Relaxed structures from a DFT study of Sc on Ga's site at the intrinsic stacking fault on (111) in GaN (F-43m)

They can include metastable forms and reference structures, such as a clean host or a free molecule. Learned potentials proposed many of the starting structures, and made any amorphous part.

A guest at one site (Ga95N96Sc), relaxed in r2SCAN:
192
Lattice="9.543 -5.5097 0 0 11.0193 0 0 0 20.7713" pbc="T T T"
Ga 4.772 -2.755 0
Ga 7.954 -2.756 0.003
Ga 0 0 0.003
Ga 3.181 0 0.003
Ga 6.363 0 0
Ga 1.591 2.755 0.003
Ga 4.77 2.754 0.003
Ga 7.952 2.755 0
Ga 0 5.51 0
Ga 3.181 5.51 0
Ga 6.362 5.509 0
Ga 1.591 8.266 0.003
N 4.772 -2.755 1.948
N 6.362 0 1.948
N 7.953 2.755 1.948
N 0 5.509 1.948
N 3.181 5.509 1.948
N 6.362 5.51 1.948
N 7.954 -2.756 1.951
N 0.001 0 1.952
N 3.181 0 1.952
N 1.591 2.754 1.952
N 4.77 2.754 1.951
N 1.591 8.266 1.951
Ga 6.362 -3.673 2.594
Ga 1.591 -0.916 2.6
Ga 4.772 -0.919 2.595
Ga 7.952 -0.918 2.594
Ga 0.002 1.836 2.6
Ga 3.18 1.836 2.6
Ga 6.363 1.837 2.594
Ga 1.591 4.592 2.595
Ga 4.772 4.592 2.594
Ga 7.952 4.591 2.595
Ga 0 7.345 2.594
Ga 3.181 7.345 2.594
N 6.36 -3.671 4.542
N 4.772 -0.918 4.544
N 7.95 -0.917 4.542
N 6.364 1.838 4.542
N 1.591 4.591 4.544
N 4.774 4.592 4.541
N 7.953 4.591 4.544
N 0.001 7.343 4.541
N 3.181 7.343 4.542
N 1.591 -0.916 4.551
N 0.002 1.835 4.551
N 3.179 1.835 4.551
Ga 7.949 -4.59 5.187
Ga 6.362 -1.836 5.192
Ga 9.54 -1.834 5.187
Ga 1.591 0.918 5.209
Ga 4.776 0.92 5.187
Ga 7.953 0.918 5.19
Ga 3.185 3.676 5.187
Ga 6.363 3.673 5.192
Ga 1.591 6.427 5.192
Ga 4.772 6.428 5.19
Ga 0 9.178 5.187
Ga 3.182 9.178 5.187
N 6.362 -1.837 7.141
N 9.535 -1.829 7.132
N 4.783 0.922 7.132
N 7.953 0.918 7.137
N 3.19 3.681 7.132
N 6.362 3.673 7.141
N 9.541 3.661 7.132
N 1.591 6.428 7.141
N 4.772 6.428 7.137
N 7.941 6.431 7.132
N 3.184 9.171 7.132
N 1.591 0.918 7.175
Ga 7.953 -2.755 7.79
Ga 3.21 -0.016 7.774
Ga 6.368 -0.001 7.79
Ga 9.542 0.005 7.79
Ga 1.591 2.787 7.774
Ga 4.772 2.755 7.79
Ga 7.949 2.75 7.79
Ga 3.183 5.515 7.79
Ga 6.357 5.508 7.79
Ga 9.515 5.493 7.774
Ga 1.591 8.265 7.79
Ga 4.776 8.26 7.79
N 7.958 -2.758 9.74
N 3.281 -0.058 9.704
N 6.385 -0.007 9.738
N 9.538 0.023 9.738
N 7.935 2.739 9.738
N 4.767 2.752 9.74
N 1.591 2.87 9.704
N 3.187 5.533 9.738
N 6.34 5.502 9.738
N 9.443 5.452 9.704
N 4.789 8.248 9.738
N 1.591 8.27 9.74
Sc 1.591 0.918 10.349
Ga 6.367 -1.839 10.386
Ga 9.534 -1.804 10.386
Ga 4.805 0.91 10.386
Ga 7.953 0.918 10.393
Ga 9.519 3.649 10.386
Ga 3.19 3.706 10.386
Ga 6.358 3.67 10.386
Ga 1.591 6.433 10.386
Ga 4.772 6.428 10.393
Ga 7.92 6.419 10.386
Ga 3.205 9.159 10.386
N 3.184 -1.838 12.337
N 6.363 -1.837 12.336
N 4.775 0.916 12.337
N 7.953 0.918 12.341
N 0 3.677 12.337
N 3.181 3.677 12.337
N 6.361 3.672 12.336
N 9.54 3.671 12.337
N 1.591 6.429 12.336
N 4.772 6.428 12.341
N 7.95 6.426 12.337
N 1.591 0.918 12.414
Ga 4.775 -2.756 12.986
Ga 7.954 -2.756 12.981
Ga 3.189 -0.005 13.003
Ga 6.364 -0.002 12.985
Ga 1.591 2.763 13.003
Ga 4.771 2.754 12.981
Ga 7.95 2.754 12.985
Ga 0.001 5.513 12.986
Ga 3.18 5.513 12.985
Ga 6.36 5.507 12.986
Ga 9.536 5.505 13.003
Ga 1.591 8.266 12.981
N 4.774 -2.755 14.935
N 7.954 -2.756 14.931
N 3.189 -0.005 14.949
N 6.364 -0.002 14.935
N 1.591 2.764 14.949
N 4.77 2.754 14.931
N 7.95 2.754 14.935
N 0.001 5.512 14.935
N 3.18 5.512 14.935
N 6.361 5.508 14.935
N 9.536 5.505 14.949
N 1.591 8.266 14.931
Ga 6.364 -3.675 15.58
Ga 1.591 -0.918 15.585
Ga 4.777 -0.922 15.588
Ga 7.955 -0.919 15.58
Ga 0 1.836 15.585
Ga 3.181 1.836 15.585
Ga 6.36 1.835 15.58
Ga 1.591 4.598 15.588
Ga 4.77 4.59 15.58
Ga 7.947 4.588 15.588
Ga 0 7.349 15.58
Ga 3.182 7.349 15.58
N 6.363 -3.674 17.529
N 1.591 -0.919 17.533
N 4.775 -0.92 17.536
N 7.954 -0.919 17.529
N 0 1.837 17.533
N 3.182 1.837 17.533
N 6.361 1.836 17.529
N 1.591 4.595 17.536
N 4.77 4.591 17.529
N 7.95 4.59 17.536
N 0 7.347 17.529
N 3.181 7.347 17.529
Ga 7.953 -4.592 18.178
Ga 3.182 -1.836 18.178
Ga 6.365 -1.838 18.178
Ga 1.591 0.918 18.179
Ga 4.772 0.917 18.178
Ga 7.953 0.918 18.175
Ga 0.001 3.673 18.178
Ga 3.181 3.673 18.178
Ga 6.36 3.671 18.178
Ga 1.591 6.431 18.178
Ga 4.772 6.428 18.175
Ga 0 9.183 18.178
N 7.953 -4.592 20.127
N 3.181 -1.836 20.127
N 6.364 -1.838 20.127
N 1.591 0.918 20.128
N 4.772 0.918 20.127
N 7.953 0.918 20.124
N 0.001 3.673 20.127
N 3.181 3.673 20.127
N 6.36 3.672 20.127
N 1.591 6.43 20.127
N 4.772 6.428 20.124
N 0 9.183 20.127

A guest at one site (Ga95N96Sc), relaxed in r2SCAN:
192
Lattice="9.543 -5.5097 0 0 11.0193 0 0 0 20.7713" pbc="T T T"
Ga 6.362 0 0.001
Ga 3.181 5.51 0.001
N 4.766 -2.752 1.944
N 7.952 -2.756 1.946
N 0 0 1.946
N 3.181 0.001 1.946
N 1.592 2.754 1.946
N 4.778 2.758 1.944
N 7.954 2.755 1.946
N 0 5.503 1.944
N 6.363 5.511 1.946
N 1.59 8.264 1.946
N 6.362 0 1.951
N 3.181 5.51 1.951
Ga 6.356 -3.67 2.585
Ga 1.591 -0.918 2.592
Ga 4.77 -0.917 2.596
Ga 7.953 -0.921 2.596
Ga 0 1.836 2.592
Ga 3.188 1.84 2.585
Ga 6.365 1.838 2.596
Ga 1.591 4.588 2.596
Ga 4.774 4.593 2.596
Ga 7.953 4.591 2.592
Ga 0 7.339 2.585
Ga 3.179 7.347 2.596
N 6.347 -3.664 4.527
N 1.589 -0.917 4.542
N 4.767 -0.914 4.545
N 7.952 -0.924 4.545
N 0 1.834 4.542
N 3.197 1.845 4.527
N 6.368 1.838 4.545
N 1.592 4.585 4.545
N 4.777 4.595 4.545
N 7.955 4.592 4.542
N 0 7.328 4.527
N 3.176 7.348 4.545
Ga 7.933 -4.58 5.171
Ga 3.178 -1.835 5.195
Ga 6.356 -1.834 5.191
Ga 1.611 0.93 5.171
Ga 4.777 0.923 5.191
Ga 7.954 0.911 5.191
Ga 0 3.669 5.195
Ga 3.188 3.675 5.191
Ga 6.366 3.675 5.195
Ga 1.59 6.421 5.191
Ga 4.767 6.432 5.191
Ga 0 9.159 5.171
N 7.867 -4.542 7.107
N 3.177 -1.834 7.146
N 6.346 -1.823 7.141
N 4.792 0.926 7.141
N 7.95 0.897 7.141
N 1.677 0.968 7.107
N 0 3.668 7.146
N 3.198 3.686 7.141
N 6.367 3.676 7.146
N 1.594 6.407 7.141
N 4.752 6.436 7.141
N 0 9.083 7.107
Ga 4.767 -2.752 7.794
Ga 7.93 -2.735 7.789
Sc 0.001 0 7.796
Ga 3.21 0.009 7.789
Ga 6.362 0 7.795
Ga 7.947 2.725 7.789
Ga 1.614 2.775 7.789
Ga 4.777 2.758 7.794
Ga 0 5.504 7.794
Ga 3.181 5.51 7.795
Ga 6.334 5.519 7.789
Ga 1.597 8.235 7.789
N 4.771 -2.754 9.743
N 7.95 -2.754 9.742
N 3.183 0.002 9.742
N 6.362 0 9.744
N 1.594 2.755 9.742
N 4.773 2.755 9.743
N 7.954 2.752 9.742
N 0 5.508 9.743
N 3.181 5.51 9.744
N 6.361 5.512 9.742
N 1.59 8.262 9.742
N 0 0 9.849
Ga 7.94 -4.584 10.418
Ga 3.18 -1.836 10.389
Ga 6.36 -1.835 10.392
Ga 1.603 0.925 10.418
Ga 4.774 0.919 10.392
Ga 7.953 0.916 10.392
Ga 0 3.671 10.389
Ga 3.184 3.674 10.392
Ga 6.364 3.674 10.389
Ga 1.591 6.425 10.392
Ga 4.77 6.429 10.392
Ga 0 9.168 10.418
N 3.18 -1.836 12.339
N 6.361 -1.836 12.339
N 4.773 0.919 12.339
N 7.953 0.917 12.339
N 0 3.672 12.339
N 3.183 3.674 12.339
N 6.364 3.674 12.339
N 1.591 6.426 12.339
N 4.77 6.428 12.339
N 7.944 -4.586 12.36
N 1.6 0.923 12.36
N 0 9.172 12.36
Ga 4.771 -2.755 12.983
Ga 7.951 -2.75 12.991
Ga 0 0 12.98
Ga 3.186 -0.001 12.991
Ga 6.362 0 12.984
Ga 1.593 2.759 12.991
Ga 4.773 2.755 12.983
Ga 7.95 2.751 12.991
Ga 0 5.509 12.983
Ga 3.181 5.509 12.984
Ga 6.357 5.509 12.991
Ga 1.594 8.26 12.991
N 4.772 -2.755 14.933
N 7.953 -2.752 14.938
N 0 0 14.933
N 3.184 -0.001 14.938
N 6.362 0 14.933
N 1.591 2.757 14.938
N 4.771 2.754 14.933
N 7.951 2.753 14.938
N 0 5.51 14.933
N 3.181 5.509 14.933
N 6.36 5.508 14.938
N 1.593 8.263 14.938
Ga 6.362 -3.673 15.581
Ga 1.59 -0.918 15.58
Ga 4.773 -0.92 15.582
Ga 7.953 -0.917 15.582
Ga 0 1.836 15.58
Ga 3.181 1.836 15.581
Ga 6.361 1.836 15.582
Ga 1.591 4.593 15.582
Ga 4.77 4.59 15.582
Ga 7.953 4.591 15.58
Ga 0 7.346 15.581
Ga 3.183 7.345 15.582
N 6.362 -3.673 17.53
N 1.591 -0.918 17.528
N 4.773 -0.919 17.53
N 7.953 -0.918 17.53
N 0 1.836 17.528
N 3.182 1.837 17.53
N 6.362 1.836 17.53
N 1.591 4.592 17.53
N 4.771 4.591 17.53
N 7.953 4.591 17.528
N 0 7.346 17.53
N 3.182 7.346 17.53
Ga 7.953 -4.592 18.175
Ga 3.181 -1.837 18.174
Ga 6.363 -1.837 18.176
Ga 1.591 0.918 18.175
Ga 4.772 0.918 18.176
Ga 7.953 0.918 18.176
Ga 0 3.673 18.174
Ga 3.181 3.673 18.176
Ga 6.363 3.673 18.174
Ga 1.591 6.428 18.176
Ga 4.772 6.427 18.176
Ga 0 9.183 18.175
N 7.953 -4.592 20.123
N 3.18 -1.836 20.122
N 6.362 -1.836 20.125
N 1.591 0.918 20.123
N 4.772 0.918 20.125
N 7.953 0.918 20.125
N 0 3.672 20.122
N 3.182 3.673 20.125
N 6.364 3.674 20.122
N 1.591 6.427 20.125
N 4.771 6.428 20.125
N 0 9.183 20.123
Ga 4.77 -2.754 20.768
Ga 7.953 -2.755 20.769
Ga 0 0 20.769
Ga 3.181 0 20.769
Ga 1.591 2.755 20.769
Ga 4.774 2.756 20.768
Ga 7.953 2.755 20.769
Ga 0 5.507 20.768
Ga 6.363 5.509 20.769
Ga 1.591 8.265 20.769

A guest at one site (Ga95N96Sc), relaxed in r2SCAN:
192
Lattice="9.543 -5.5097 0 0 11.0193 0 0 0 20.7713" pbc="T T T"
Ga 4.775 -2.757 0.004
Ga 7.954 -2.755 0.005
Ga 0.001 0 0.005
Ga 3.182 -0.001 0.005
Ga 6.363 0 0.001
Ga 1.59 2.755 0.005
Ga 4.769 2.753 0.004
Ga 7.953 2.755 0.005
Ga 0.001 5.513 0.004
Ga 3.182 5.509 0.001
Ga 6.363 5.509 0.005
Ga 1.592 8.265 0.005
N 6.363 0 1.949
N 3.182 5.509 1.949
N 4.774 -2.756 1.953
N 7.954 -2.755 1.953
N 0.001 0 1.954
N 3.181 -0.001 1.953
N 1.591 2.755 1.953
N 4.77 2.753 1.953
N 7.953 2.755 1.953
N 0.001 5.512 1.953
N 6.363 5.509 1.953
N 1.591 8.265 1.953
Ga 6.364 -3.674 2.6
Ga 1.591 -0.918 2.6
Ga 4.773 -0.919 2.597
Ga 7.953 -0.918 2.597
Ga 0.001 1.836 2.6
Ga 3.18 1.835 2.6
Ga 6.362 1.836 2.597
Ga 1.591 4.592 2.597
Ga 4.772 4.591 2.597
Ga 7.953 4.591 2.6
Ga 0.001 7.348 2.6
Ga 3.182 7.346 2.597
N 6.365 -3.674 4.549
N 1.591 -0.918 4.55
N 4.773 -0.918 4.545
N 7.953 -0.918 4.545
N 0.001 1.836 4.55
N 3.18 1.835 4.549
N 6.363 1.836 4.545
N 1.592 4.591 4.545
N 4.772 4.591 4.545
N 7.954 4.591 4.55
N 0.001 7.348 4.549
N 3.182 7.345 4.545
Ga 7.955 -4.593 5.198
Ga 3.183 -1.838 5.191
Ga 6.362 -1.837 5.191
Ga 1.59 0.917 5.198
Ga 4.773 0.918 5.191
Ga 7.953 0.918 5.191
Ga 0.001 3.674 5.191
Ga 3.182 3.673 5.191
Ga 6.361 3.672 5.191
Ga 1.591 6.427 5.191
Ga 4.772 6.428 5.191
Ga 0.001 9.184 5.198
N 7.955 -4.593 7.15
N 3.184 -1.838 7.138
N 6.361 -1.836 7.139
N 1.59 0.917 7.15
N 4.774 0.919 7.139
N 7.953 0.916 7.139
N 0.001 3.675 7.138
N 3.183 3.674 7.139
N 6.36 3.672 7.138
N 1.591 6.426 7.139
N 4.771 6.428 7.139
N 0.001 9.184 7.15
Ga 4.773 -2.756 7.79
Ga 7.953 -2.75 7.785
Ga 0.001 0 7.808
Ga 3.186 -0.003 7.785
Ga 6.363 0 7.789
Ga 1.591 2.76 7.785
Ga 4.771 2.754 7.79
Ga 7.949 2.752 7.785
Ga 0.001 5.511 7.79
Ga 3.182 5.509 7.789
Ga 6.358 5.507 7.785
Ga 1.596 8.261 7.785
N 4.773 -2.756 9.738
N 7.951 -2.743 9.728
N 3.193 -0.005 9.728
N 6.363 0 9.734
N 7.943 2.747 9.728
N 1.593 2.767 9.728
N 4.771 2.754 9.738
N 0.001 5.511 9.738
N 3.182 5.509 9.734
N 6.351 5.505 9.728
N 1.601 8.257 9.728
N 0.001 0 9.772
Ga 7.925 -4.575 10.367
Ga 3.182 -1.837 10.384
Ga 6.36 -1.833 10.385
Ga 1.62 0.934 10.367
Ga 4.777 0.919 10.385
Ga 7.951 0.913 10.385
Ga 0.001 3.674 10.383
Ga 3.185 3.677 10.385
Ga 6.362 3.672 10.384
Ga 1.593 6.423 10.385
Ga 4.767 6.428 10.385
Ga 0.001 9.15 10.367
N 7.853 -4.534 12.298
N 3.178 -1.835 12.334
N 6.346 -1.821 12.333
N 4.794 0.924 12.333
N 7.948 0.896 12.333
N 1.691 0.976 12.298
N 0.001 3.669 12.334
N 3.198 3.688 12.333
N 6.366 3.675 12.334
N 1.596 6.406 12.333
N 4.75 6.434 12.333
N 0.001 9.067 12.298
Sc 0.001 0 12.941
Ga 4.769 -2.753 12.979
Ga 7.932 -2.73 12.979
Ga 3.214 0.006 12.979
Ga 6.363 0 12.986
Ga 7.942 2.724 12.979
Ga 1.612 2.779 12.979
Ga 4.776 2.757 12.979
Ga 0.001 5.505 12.979
Ga 3.182 5.509 12.986
Ga 6.331 5.515 12.979
Ga 1.602 8.233 12.979
N 4.773 -2.756 14.931
N 7.953 -2.752 14.932
N 3.184 -0.002 14.932
N 6.363 0 14.936
N 1.591 2.758 14.932
N 4.771 2.754 14.931
N 7.95 2.753 14.932
N 0.001 5.511 14.931
N 3.182 5.509 14.936
N 6.36 5.507 14.932
N 1.594 8.263 14.932
N 0.001 0 15.012
Ga 6.364 -3.674 15.579
Ga 1.598 -0.923 15.601
Ga 4.774 -0.921 15.583
Ga 7.954 -0.916 15.583
Ga 0.001 1.844 15.601
Ga 3.181 1.836 15.579
Ga 6.36 1.836 15.583
Ga 1.59 4.594 15.583
Ga 4.77 4.589 15.583
Ga 7.946 4.587 15.601
Ga 0.001 7.347 15.579
Ga 3.184 7.345 15.583
N 6.364 -3.674 17.529
N 1.599 -0.923 17.547
N 4.774 -0.92 17.532
N 7.954 -0.916 17.532
N 0.001 1.845 17.547
N 3.18 1.835 17.529
N 6.36 1.836 17.532
N 1.59 4.593 17.532
N 4.77 4.589 17.532
N 7.945 4.586 17.547
N 0.001 7.348 17.529
N 3.184 7.345 17.532
Ga 7.953 -4.592 18.182
Ga 3.187 -1.84 18.186
Ga 6.365 -1.838 18.177
Ga 1.591 0.918 18.182
Ga 4.77 0.916 18.177
Ga 7.953 0.92 18.177
Ga 0.001 3.679 18.186
Ga 3.179 3.672 18.177
Ga 6.357 3.67 18.186
Ga 1.592 6.43 18.177
Ga 4.774 6.426 18.177
Ga 0.001 9.183 18.182
N 7.953 -4.592 20.131
N 3.185 -1.839 20.133
N 6.364 -1.837 20.127
N 1.591 0.918 20.131
N 4.771 0.917 20.127
N 7.953 0.919 20.127
N 0.001 3.676 20.133
N 3.18 3.672 20.127
N 6.36 3.671 20.133
N 1.591 6.429 20.127
N 4.773 6.427 20.127
N 0.001 9.182 20.131

A guest at one site (Ga95N96Sc), relaxed in r2SCAN:
192
Lattice="9.543 -5.5097 0 0 11.0193 0 0 0 20.7713" pbc="T T T"
Ga 4.769 -2.753 -0.002
Ga 6.36 0.002 -0.002
Ga 7.955 2.756 -0.002
Ga 0 5.508 -0.002
Ga 3.182 5.508 -0.002
Ga 6.364 5.512 -0.002
N 4.766 -2.752 1.948
N 7.937 -2.745 1.93
N 0.002 0.002 1.945
N 3.179 0.002 1.945
N 6.358 0.005 1.948
N 9.542 -0.005 1.948
N 1.591 2.753 1.945
N 4.787 2.764 1.93
N 7.958 2.757 1.948
N 3.182 5.505 1.948
N 6.367 5.514 1.948
N 1.591 8.247 1.93
Ga 6.357 -3.668 2.594
Ga 9.523 -3.661 2.574
Ga 4.769 -0.916 2.597
Ga 7.947 -0.915 2.594
Ga 3.201 1.849 2.574
Ga 6.367 1.841 2.594
Ga 1.591 4.588 2.597
Ga 4.778 4.594 2.594
Ga 7.956 4.594 2.597
Ga 0.001 7.34 2.594
Ga 3.18 7.34 2.594
Ga 1.591 10.078 2.574
N 9.458 -3.623 4.51
N 4.769 -0.916 4.548
N 7.937 -0.905 4.544
N 6.381 1.844 4.544
N 9.54 1.817 4.544
N 3.267 1.887 4.51
N 1.591 4.588 4.548
N 4.787 4.605 4.544
N 7.956 4.594 4.548
N 3.185 7.327 4.544
N 6.343 7.354 4.544
N 1.591 10.003 4.51
Ga 6.358 -1.834 5.195
Ga 9.523 -1.815 5.191
Sc 1.591 0.919 5.198
Ga 4.8 0.926 5.191
Ga 7.953 0.919 5.197
Ga 9.535 3.646 5.191
Ga 3.201 3.695 5.191
Ga 6.366 3.676 5.195
Ga 1.591 6.424 5.195
Ga 4.772 6.429 5.197
Ga 7.924 6.435 5.191
Ga 3.19 9.155 5.191
N 3.183 -1.837 7.146
N 6.363 -1.836 7.146
N 4.773 0.918 7.146
N 7.953 0.919 7.147
N 0.001 3.676 7.146
N 3.181 3.676 7.146
N 6.361 3.673 7.146
N 9.541 3.673 7.146
N 1.591 6.43 7.146
N 4.772 6.429 7.147
N 7.951 6.427 7.146
N 1.591 0.919 7.257
Ga 4.773 -2.755 7.797
Ga 7.954 -2.755 7.797
Ga 3.193 -0.006 7.825
Ga 6.364 0 7.797
Ga 1.591 2.769 7.825
Ga 4.771 2.755 7.797
Ga 7.951 2.754 7.797
Ga 0 5.512 7.797
Ga 3.181 5.512 7.797
Ga 6.36 5.509 7.797
Ga 9.531 5.503 7.825
Ga 1.591 8.266 7.797
N 4.773 -2.755 9.745
N 7.953 -2.755 9.745
N 6.363 0 9.745
N 4.771 2.755 9.745
N 7.952 2.755 9.745
N 0 5.512 9.745
N 3.181 5.512 9.745
N 6.361 5.51 9.745
N 1.591 8.266 9.745
N 3.19 -0.005 9.765
N 1.591 2.766 9.765
N 9.534 5.505 9.765
Ga 6.362 -1.836 10.391
Ga 9.539 -1.832 10.398
Ga 1.591 0.919 10.387
Ga 4.777 0.92 10.398
Ga 7.953 0.919 10.391
Ga 3.185 3.678 10.398
Ga 6.362 3.674 10.391
Ga 9.542 3.669 10.398
Ga 1.591 6.429 10.391
Ga 4.772 6.429 10.391
Ga 7.947 6.43 10.398
Ga 3.183 9.178 10.398
N 7.95 -4.589 12.344
N 6.362 -1.836 12.339
N 9.541 -1.835 12.344
N 1.591 0.919 12.338
N 4.774 0.92 12.344
N 7.953 0.919 12.338
N 3.183 3.675 12.344
N 6.363 3.674 12.339
N 1.591 6.428 12.339
N 4.772 6.428 12.338
N 0 9.181 12.344
N 3.181 9.181 12.344
Ga 4.772 -2.755 12.984
Ga 7.951 -2.753 12.986
Ga 0.001 0.001 12.981
Ga 3.181 0.001 12.981
Ga 6.363 0 12.984
Ga 1.591 2.755 12.982
Ga 4.773 2.756 12.986
Ga 7.952 2.755 12.984
Ga 0 5.511 12.984
Ga 3.182 5.511 12.984
Ga 6.361 5.51 12.984
Ga 1.591 8.263 12.986
N 4.772 -2.755 14.933
N 7.952 -2.754 14.934
N 0 0.001 14.93
N 3.181 0.001 14.93
N 6.363 0 14.933
N 1.591 2.755 14.93
N 4.772 2.756 14.934
N 7.952 2.755 14.933
N 0 5.511 14.933
N 3.181 5.511 14.933
N 6.362 5.51 14.933
N 1.591 8.264 14.934
Ga 6.362 -3.673 15.58
Ga 1.591 -0.917 15.577
Ga 4.771 -0.917 15.577
Ga 7.953 -0.917 15.58
Ga 0 1.837 15.577
Ga 3.181 1.837 15.577
Ga 6.362 1.837 15.58
Ga 1.591 4.591 15.577
Ga 4.772 4.592 15.58
Ga 7.953 4.592 15.577
Ga 0 7.347 15.58
Ga 3.182 7.347 15.58
N 6.361 -3.672 17.528
N 1.591 -0.918 17.526
N 4.77 -0.917 17.524
N 7.952 -0.917 17.528
N 0 1.837 17.526
N 3.181 1.837 17.526
N 6.363 1.837 17.528
N 1.591 4.59 17.524
N 4.772 4.592 17.528
N 7.954 4.593 17.524
N 0 7.346 17.528
N 3.181 7.346 17.528
Ga 7.953 -4.591 18.172
Ga 3.181 -1.836 18.172
Ga 6.36 -1.835 18.171
Ga 1.591 0.919 18.172
Ga 4.771 0.919 18.172
Ga 7.953 0.919 18.176
Ga 0 3.673 18.172
Ga 3.181 3.673 18.172
Ga 6.365 3.675 18.171
Ga 1.591 6.426 18.171
Ga 4.772 6.429 18.176
Ga 0 9.184 18.172
N 7.953 -4.59 20.12
N 3.18 -1.836 20.12
N 6.356 -1.833 20.118
N 1.591 0.919 20.12
N 4.771 0.92 20.12
N 7.953 0.919 20.125
N -0.001 3.673 20.12
N 3.182 3.673 20.12
N 6.368 3.677 20.118
N 1.591 6.422 20.118
N 4.772 6.429 20.125
N 0.001 9.183 20.12
Ga 7.946 -2.751 20.758
Ga 0 0.001 20.766
Ga 3.181 0.001 20.766
Ga 1.591 2.755 20.766
Ga 4.778 2.759 20.758
Ga 1.591 8.258 20.759

A guest at one site (Ga95N96Sc), relaxed in r2SCAN:
192
Lattice="9.543 -5.5097 0 0 11.0193 0 0 0 20.7713" pbc="T T T"
Ga 4.775 -2.755 0.004
Ga 7.955 -2.755 0.002
Ga 3.193 -0.006 0.033
Ga 6.364 -0.002 0.004
Ga 1.591 2.768 0.033
Ga 4.771 2.754 0.002
Ga 7.951 2.754 0.004
Ga 0.001 5.513 0.004
Ga 3.181 5.512 0.004
Ga 6.361 5.508 0.004
Ga 9.533 5.504 0.033
Ga 1.591 8.266 0.002
N 4.775 -2.755 1.954
N 7.955 -2.756 1.952
N 3.191 -0.005 1.976
N 6.364 -0.002 1.954
N 1.591 2.767 1.976
N 4.77 2.754 1.952
N 7.95 2.754 1.954
N 0.001 5.513 1.954
N 3.181 5.513 1.954
N 6.361 5.508 1.954
N 9.534 5.504 1.976
N 1.591 8.267 1.952
Ga 6.364 -3.675 2.6
Ga 1.591 -0.918 2.608
Ga 4.78 -0.922 2.611
Ga 7.956 -0.919 2.6
Ga 0 1.837 2.607
Ga 3.182 1.837 2.608
Ga 6.361 1.835 2.6
Ga 1.591 4.601 2.611
Ga 4.769 4.591 2.6
Ga 7.945 4.587 2.611
Ga 0 7.349 2.6
Ga 3.182 7.349 2.6
N 6.364 -3.674 4.549
N 7.954 -0.918 4.549
N 6.361 1.836 4.549
N 4.771 4.591 4.549
N 0 7.348 4.549
N 3.182 7.348 4.549
N 1.591 -0.919 4.555
N 4.776 -0.92 4.557
N 0 1.837 4.555
N 3.182 1.837 4.555
N 1.591 4.596 4.557
N 7.949 4.589 4.557
Ga 7.953 -4.592 5.199
Ga 3.183 -1.836 5.199
Ga 6.366 -1.838 5.199
Ga 1.591 0.919 5.2
Ga 4.772 0.918 5.199
Ga 7.953 0.919 5.195
Ga 0.001 3.674 5.199
Ga 3.181 3.674 5.199
Ga 6.359 3.672 5.199
Ga 1.591 6.432 5.199
Ga 4.772 6.428 5.195
Ga 0 9.183 5.199
N 7.953 -4.591 7.147
N 3.182 -1.836 7.147
N 6.364 -1.837 7.147
N 1.591 0.919 7.147
N 4.772 0.919 7.147
N 7.953 0.919 7.143
N 0 3.674 7.147
N 3.182 3.674 7.147
N 6.361 3.673 7.147
N 1.591 6.43 7.147
N 4.772 6.428 7.143
N 0 9.183 7.147
Ga 4.772 -2.755 7.793
Ga 7.954 -2.755 7.795
Ga 0 0 7.794
Ga 3.182 0 7.794
Ga 6.363 0 7.793
Ga 1.591 2.755 7.794
Ga 4.771 2.755 7.795
Ga 7.953 2.754 7.793
Ga 0 5.511 7.793
Ga 3.182 5.511 7.793
Ga 6.362 5.51 7.792
Ga 1.591 8.265 7.795
N 4.771 -2.755 9.739
N 7.952 -2.754 9.741
N 0 0 9.74
N 3.182 0 9.74
N 6.363 0.001 9.739
N 1.591 2.755 9.74
N 4.773 2.756 9.741
N 7.954 2.754 9.739
N -0.001 5.51 9.739
N 3.183 5.51 9.739
N 6.362 5.511 9.739
N 1.591 8.264 9.741
Ga 7.953 -4.591 10.384
Ga 3.182 -1.836 10.384
Ga 6.36 -1.835 10.383
Ga 1.591 0.919 10.385
Ga 4.772 0.918 10.384
Ga 7.953 0.919 10.386
Ga 0 3.674 10.384
Ga 3.181 3.674 10.384
Ga 6.365 3.675 10.383
Ga 1.591 6.426 10.383
Ga 4.772 6.428 10.386
Ga 0 9.183 10.384
N 7.953 -4.59 12.331
N 3.18 -1.837 12.331
N 6.357 -1.833 12.329
N 1.591 0.919 12.331
N 4.772 0.92 12.331
N 7.953 0.919 12.334
N 0 3.673 12.331
N 3.182 3.673 12.331
N 6.368 3.677 12.329
N 1.591 6.422 12.329
N 4.772 6.428 12.334
N 0.001 9.183 12.331
Ga 4.77 -2.754 12.978
Ga 7.947 -2.751 12.967
Ga 0 0 12.974
Ga 3.182 0 12.974
Ga 6.36 0.002 12.978
Ga 1.591 2.755 12.974
Ga 4.778 2.759 12.967
Ga 7.955 2.756 12.978
Ga 0 5.507 12.978
Ga 3.182 5.507 12.978
Ga 6.364 5.512 12.978
Ga 1.591 8.258 12.967
N 4.766 -2.753 14.927
N 7.937 -2.746 14.91
N 0.002 0.001 14.924
N 3.18 0.001 14.924
N 6.358 0.004 14.927
N 1.591 2.753 14.924
N 4.788 2.764 14.91
N 7.958 2.757 14.927
N -0.001 5.504 14.927
N 3.183 5.504 14.927
N 6.367 5.514 14.927
N 1.591 8.247 14.91
Ga 6.358 -3.669 15.574
Ga 9.523 -3.661 15.553
Ga 4.769 -0.916 15.576
Ga 7.947 -0.916 15.574
Ga 3.202 1.849 15.553
Ga 6.367 1.841 15.574
Ga 1.591 4.588 15.576
Ga 4.778 4.594 15.574
Ga 7.956 4.593 15.576
Ga 0.002 7.34 15.574
Ga 3.18 7.34 15.574
Ga 1.591 10.078 15.553
N 9.458 -3.623 17.489
N 4.769 -0.916 17.527
N 7.938 -0.905 17.524
N 6.381 1.844 17.524
N 9.54 1.817 17.524
N 3.267 1.887 17.489
N 1.591 4.588 17.527
N 4.787 4.605 17.524
N 7.956 4.593 17.527
N 3.185 7.327 17.524
N 6.344 7.353 17.524
N 1.591 10.002 17.489
Ga 6.359 -1.834 18.175
Ga 9.524 -1.815 18.171
Sc 1.591 0.918 18.176
Ga 4.8 0.925 18.171
Ga 7.953 0.919 18.177
Ga 9.535 3.646 18.171
Ga 3.201 3.695 18.171
Ga 6.366 3.676 18.175
Ga 1.591 6.424 18.175
Ga 4.772 6.428 18.177
Ga 7.925 6.435 18.171
Ga 3.19 9.155 18.171
N 3.184 -1.836 20.126
N 6.364 -1.837 20.125
N 4.773 0.917 20.126
N 7.953 0.919 20.128
N 0.002 3.676 20.126
N 3.181 3.676 20.126
N 6.361 3.673 20.125
N 9.541 3.673 20.126
N 1.591 6.43 20.125
N 4.772 6.428 20.128
N 7.952 6.426 20.126
N 1.591 0.919 20.236
